Relaxed structures: R-3m Cs2O(0001) on I4/mmm Ba2ZrO4(001)

6 cells of Cs2O(0001) on 5 of Ba2ZrO4(001), with [1-210] along [010]; the film is strained by +0.7% and −3.1% in the plane and +1.8% along its normal. The learned potential PET-MAD placed the film on the substrate, for up to three pairs of terminations. DFT then relaxed up to 6 Å on each side of the interface, with the rest of the substrate held and the rest of the film rigid, and the same atoms of each slab alone.

The interface (30 Ba, 36 Cs, 78 O and 15 Zr atoms), relaxed in r2SCAN+rVV10:
159
Lattice="4.1816 0 0 0 20.9081 0 0 0 50.4" pbc="T T F"
O 4.17 0.004 6.733
O 4.17 4.186 6.733
O 4.17 8.367 6.733
O 4.17 12.549 6.733
O 4.17 16.731 6.733
Ba 2.094 2.093 6.851
Ba 2.094 6.275 6.851
Ba 2.094 10.457 6.851
Ba 2.094 14.638 6.851
Ba 2.094 18.82 6.851
Zr 4.179 0.002 8.798
O 4.175 2.093 8.803
O 2.086 4.179 8.801
Zr 4.179 4.184 8.798
O 4.175 6.275 8.803
O 2.086 8.36 8.801
Zr 4.179 8.366 8.798
O 4.175 10.457 8.803
O 2.086 12.542 8.801
Zr 4.179 12.547 8.798
O 4.175 14.638 8.803
O 2.086 16.724 8.801
Zr 4.179 16.729 8.798
O 4.175 18.82 8.803
O 2.086 20.905 8.801
Ba 2.088 2.091 10.806
Ba 2.088 6.273 10.806
Ba 2.088 10.454 10.806
Ba 2.088 14.636 10.806
Ba 2.088 18.818 10.806
O 4.176 0.008 10.948
O 4.176 4.19 10.948
O 4.176 8.371 10.948
O 4.176 12.553 10.948
O 4.176 16.735 10.948
O 2.091 2.091 13.411
O 2.091 6.272 13.411
O 2.091 10.454 13.411
O 2.091 14.636 13.411
O 2.091 18.817 13.411
Ba 0 0 13.547
Ba 0 4.182 13.547
Ba 0 8.363 13.547
Ba 0 12.545 13.547
Ba 0 16.726 13.547
O 2.091 0 15.529
O 0 2.091 15.529
Zr 2.091 2.091 15.529
O 2.091 4.182 15.529
O 0 6.272 15.529
Zr 2.091 6.272 15.529
O 2.091 8.363 15.529
O 0 10.454 15.529
Zr 2.091 10.454 15.529
O 2.091 12.545 15.529
O 0 14.636 15.529
Zr 2.091 14.636 15.529
O 2.091 16.726 15.529
O 0 18.817 15.529
Zr 2.091 18.817 15.529
Ba 0 0 17.512
Ba 0 4.182 17.512
Ba 0 8.363 17.512
Ba 0 12.545 17.512
Ba 0 16.726 17.512
O 2.091 2.091 17.648
O 2.091 6.272 17.648
O 2.091 10.454 17.648
O 2.091 14.636 17.648
O 2.091 18.817 17.648
O 0.002 0.001 20.129
O 4.179 4.183 20.127
O 0.006 8.362 20.124
O 4.179 12.542 20.124
O 4.18 16.726 20.128
Ba 2.091 2.088 20.258
Ba 2.091 6.27 20.256
Ba 2.091 10.454 20.255
Ba 2.09 14.638 20.257
Ba 2.09 18.817 20.259
Zr 0.001 0 22.273
O 2.092 0.001 22.267
O 0.001 2.092 22.266
O 2.089 4.183 22.266
Zr 4.179 4.183 22.269
O 0.001 6.273 22.266
Zr 0.005 8.363 22.264
O 2.095 8.363 22.263
O 0.001 10.453 22.264
O 2.088 12.542 22.263
Zr 4.179 12.542 22.265
O 0 14.634 22.262
O 2.09 16.725 22.265
Zr 4.181 16.725 22.272
O 4.181 18.817 22.265
Ba 2.068 2.098 24.215
Ba 2.096 6.277 24.217
Ba 2.102 10.447 24.215
Ba 2.068 14.625 24.21
Ba 2.116 18.815 24.213
O 0.003 -0.002 24.34
O 4.179 4.182 24.337
O 0.01 8.365 24.332
O 4.178 12.547 24.333
O 4.178 16.725 24.338
Cs 3.152 8.377 27.595
Cs 0.944 11.973 27.626
Cs 0.945 4.785 27.68
Cs 3.161 15.441 27.749
Cs 3.15 1.3 27.798
Cs 0.948 18.82 27.825
O 0.964 7.193 29.136
O 3.127 10.734 29.118
O 0.987 14.246 29.248
O 3.123 3.678 29.257
O 3.109 17.695 29.349
O 0.984 0.218 29.362
Cs 1.036 9.554 30.632
Cs 3.058 6.088 30.685
Cs 3.07 13.012 30.723
Cs 1.033 2.605 30.817
Cs 1.029 16.502 30.853
Cs 3.068 20.006 30.895
Cs 1 0.207 34.259
Cs 3.091 3.692 34.259
Cs 1 7.177 34.259
Cs 3.091 10.662 34.259
Cs 1 14.146 34.259
Cs 3.091 17.631 34.259
O 1.006 2.542 35.797
O 3.097 6.027 35.797
O 1.006 9.512 35.797
O 3.097 12.996 35.797
O 1.006 16.481 35.797
O 3.097 19.966 35.797
Cs 3.093 1.385 37.337
Cs 1.002 4.869 37.337
Cs 3.093 8.354 37.337
Cs 1.002 11.839 37.337
Cs 3.093 15.323 37.337
Cs 1.002 18.808 37.337
Cs 1.013 2.51 40.731
Cs 3.104 5.994 40.731
Cs 1.013 9.479 40.731
Cs 3.104 12.964 40.731
Cs 1.013 16.448 40.731
Cs 3.104 19.933 40.731
O 3.104 1.388 42.221
O 1.013 4.872 42.221
O 3.104 8.357 42.221
O 1.013 11.842 42.221
O 3.104 15.326 42.221
O 1.013 18.811 42.221
Cs 1.017 0.213 43.787
Cs 3.108 3.698 43.787
Cs 1.017 7.182 43.787
Cs 3.108 10.667 43.787
Cs 1.017 14.152 43.787
Cs 3.108 17.636 43.787

The strained slab of R-3m Cs2O(0001) alone (36 Cs and 18 O atoms), relaxed in r2SCAN+rVV10:
54
Lattice="4.1816 0 0 0 20.9081 0 0 0 30.24" pbc="T T F"
Cs 3.084 1.386 7.127
Cs 0.996 4.877 7.114
Cs 3.086 8.363 7.124
Cs 0.991 11.844 7.129
Cs 3.085 15.327 7.118
Cs 0.994 18.822 7.116
O 3.085 3.723 8.646
O 3.085 17.663 8.642
O 0.997 0.239 8.666
O 0.997 7.207 8.652
O 3.083 10.693 8.663
O 0.992 14.18 8.656
Cs 0.995 2.579 10.18
Cs 3.09 6.053 10.177
Cs 0.996 9.538 10.186
Cs 3.083 13.03 10.185
Cs 0.996 16.517 10.174
Cs 3.092 19.989 10.185
Cs 0.99 0.187 13.57
Cs 3.081 3.672 13.57
Cs 0.99 7.157 13.57
Cs 3.081 10.641 13.57
Cs 0.99 14.126 13.57
Cs 3.081 17.611 13.57
O 0.996 2.522 15.107
O 3.087 6.007 15.107
O 0.996 9.491 15.107
O 3.087 12.976 15.107
O 0.996 16.461 15.107
O 3.087 19.945 15.107
Cs 3.083 1.364 16.647
Cs 0.992 4.849 16.647
Cs 3.083 8.334 16.647
Cs 0.992 11.818 16.647
Cs 3.083 15.303 16.647
Cs 0.992 18.788 16.647
Cs 1.003 2.489 20.041
Cs 3.094 5.974 20.041
Cs 1.003 9.459 20.041
Cs 3.094 12.943 20.041
Cs 1.003 16.428 20.041
Cs 3.094 19.913 20.041
O 3.094 1.367 21.532
O 1.003 4.852 21.532
O 3.094 8.337 21.532
O 1.003 11.821 21.532
O 3.094 15.306 21.532
O 1.003 18.791 21.532
Cs 1.007 0.193 23.097
Cs 3.098 3.677 23.097
Cs 1.007 7.162 23.097
Cs 3.098 10.647 23.097
Cs 1.007 14.131 23.097
Cs 3.098 17.616 23.097
